Relaxed structures: In0.375Ga0.625P0.125Sb0.875/InAs0.25P0.5625Sb0.1875 on GaSb(001)

Each layer is strained to the substrate's lattice, and an alloy is one quasirandom cell.

Bulk In0.375Ga0.625P0.125Sb0.875, strained in its (001) plane (10 Ga, 6 In, 2 P and 14 Sb atoms), relaxed in r2SCAN+rVV10:
32
Lattice="8.6394 0 0 0 8.6394 0 0 0 12.5134" pbc="T T T"
In 8.483 4.365 0.948
In 4.466 8.591 0.946
Ga 4.49 4.369 0.968
In 8.479 8.58 0.954
Sb 2.261 4.341 2.403
P 6.375 4.347 2.444
Sb 2.156 8.626 2.508
P 6.468 8.619 2.542
Ga 6.438 2.186 3.757
Ga 6.436 6.458 3.752
Ga 2.188 2.196 3.941
Ga 2.187 6.449 3.949
Sb 8.597 2.259 5.336
Sb 8.592 6.393 5.297
Sb 4.352 2.157 5.443
Sb 4.355 6.479 5.404
Ga 4.337 4.346 6.945
Ga 8.617 4.355 6.934
Ga 4.339 8.608 6.955
In 8.628 8.62 6.956
Sb 2.158 4.396 8.467
Sb 6.479 4.403 8.463
Sb 2.266 8.56 8.587
Sb 6.381 8.552 8.576
In 6.446 2.195 10.122
Ga 6.449 6.439 10.116
In 2.21 2.199 10.203
Ga 2.201 6.437 10.172
Sb 8.604 6.472 11.626
Sb 4.372 6.373 11.743
Sb 8.602 2.151 11.819
Sb 4.379 2.267 11.938

Bulk InAs0.25P0.5625Sb0.1875, strained in its (001) plane (4 As, 16 In, 9 P and 3 Sb atoms), relaxed in r2SCAN+rVV10:
32
Lattice="8.6394 0 0 0 8.6394 0 0 0 11.9709" pbc="T T T"
In 4.371 0.022 0.67
In 4.364 4.298 0.66
In 8.587 0.151 0.795
In 8.592 4.165 0.784
As 2.191 0.073 2.188
P 6.445 0.066 2.195
As 2.191 4.244 2.186
P 6.445 4.252 2.193
In 6.475 6.483 3.492
In 2.159 6.478 3.569
In 6.417 2.153 3.73
In 2.221 2.16 3.819
As 8.615 2.15 5.25
Sb 8.613 6.488 5.25
P 4.345 2.149 5.251
Sb 4.342 6.487 5.253
In 4.328 0.149 6.828
In 4.369 4.169 6.792
In 8.633 0.091 6.897
In 8.586 4.229 6.861
P 2.192 0.066 8.284
P 6.45 0.058 8.285
As 2.188 4.266 8.285
P 6.447 4.26 8.29
In 6.354 6.482 9.616
In 2.3 6.529 9.669
In 2.167 2.123 9.831
In 6.47 2.156 9.775
P 4.34 2.154 11.209
P 8.617 2.151 11.199
P 4.348 6.487 11.213
Sb 8.627 6.484 11.216

A superlattice of the two layers (7 As, 15 Ga, 33 In, 16 P and 25 Sb atoms), relaxed in r2SCAN:
96
Lattice="8.6394 0 0 0 8.6394 0 0 0 36.7336" pbc="T T T"
Ga 4.495 4.17 0.941
In 4.474 0.135 0.956
In 8.465 0.115 0.979
In 8.47 4.212 0.977
Sb 2.268 4.251 2.398
Sb 2.157 0.053 2.511
P 6.357 4.256 2.456
P 6.459 0.048 2.567
Ga 6.423 6.449 3.711
Ga 6.431 2.18 3.822
Ga 2.19 6.438 3.862
Ga 2.185 2.191 4.025
Sb 8.599 6.388 5.249
Sb 8.587 2.253 5.392
Sb 4.339 6.476 5.369
Sb 4.354 2.155 5.5
Ga 8.614 4.374 6.936
Ga 4.332 4.364 6.953
Ga 4.333 8.588 6.962
In 8.624 8.59 6.966
Sb 2.154 4.404 8.471
Sb 6.476 4.415 8.471
Sb 6.373 8.541 8.587
Sb 2.264 8.55 8.595
In 6.438 2.198 10.134
Ga 6.443 6.437 10.133
In 2.21 2.201 10.205
Ga 2.201 6.433 10.174
Sb 8.608 6.472 11.619
Sb 8.605 2.146 11.829
Sb 4.362 6.361 11.75
Sb 4.368 2.275 11.964
Ga 4.475 4.383 13.518
In 8.496 4.377 13.457
In 4.45 8.575 13.459
In 8.496 8.562 13.469
Sb 2.239 4.372 14.968
P 6.395 4.362 14.954
Sb 2.156 8.59 15.05
P 6.469 8.599 15.027
Ga 6.451 2.172 16.205
Ga 6.45 6.467 16.292
Ga 2.173 2.184 16.439
Ga 2.161 6.455 16.579
Sb 4.38 2.162 17.849
Sb 8.569 2.191 17.804
Sb 8.551 6.455 17.933
Sb 4.386 6.475 17.961
In 4.398 0.045 19.643
In 8.556 0.056 19.593
In 4.408 4.273 19.653
In 8.545 4.265 19.655
As 2.148 0.068 21.056
P 6.489 0.062 21.123
As 2.158 4.251 21.071
P 6.476 4.26 21.168
In 6.48 6.497 22.448
In 2.156 6.482 22.469
In 6.457 2.142 22.67
In 2.185 2.157 22.708
P 4.334 2.146 24.136
As 8.628 2.148 24.203
Sb 4.327 6.491 24.174
Sb 8.629 6.489 24.182
In 4.326 0.158 25.742
In 4.367 4.16 25.702
In 0 0.084 25.834
In 8.589 4.235 25.798
P 2.198 0.069 27.206
P 6.448 0.059 27.208
As 2.194 4.267 27.211
P 6.444 4.261 27.22
In 2.303 6.535 28.589
In 6.361 6.487 28.555
In 6.474 2.152 28.71
In 2.166 2.121 28.752
P 8.629 2.138 30.14
P 4.332 2.152 30.13
P 4.341 6.496 30.134
Sb 0.003 6.5 30.157
In 4.344 4.303 31.538
In 4.357 0.026 31.568
In 8.608 0.155 31.744
In 8.617 4.166 31.677
P 6.44 4.26 33.026
P 6.424 0.074 33.09
As 2.202 4.255 33.112
As 2.223 0.078 33.158
In 6.455 6.466 34.343
In 2.193 6.469 34.542
In 6.391 2.195 34.579
In 2.271 2.191 34.779
As 8.576 2.164 36.078
Sb 8.565 6.485 36.117
P 4.417 2.259 36.236
Sb 4.409 6.386 36.21
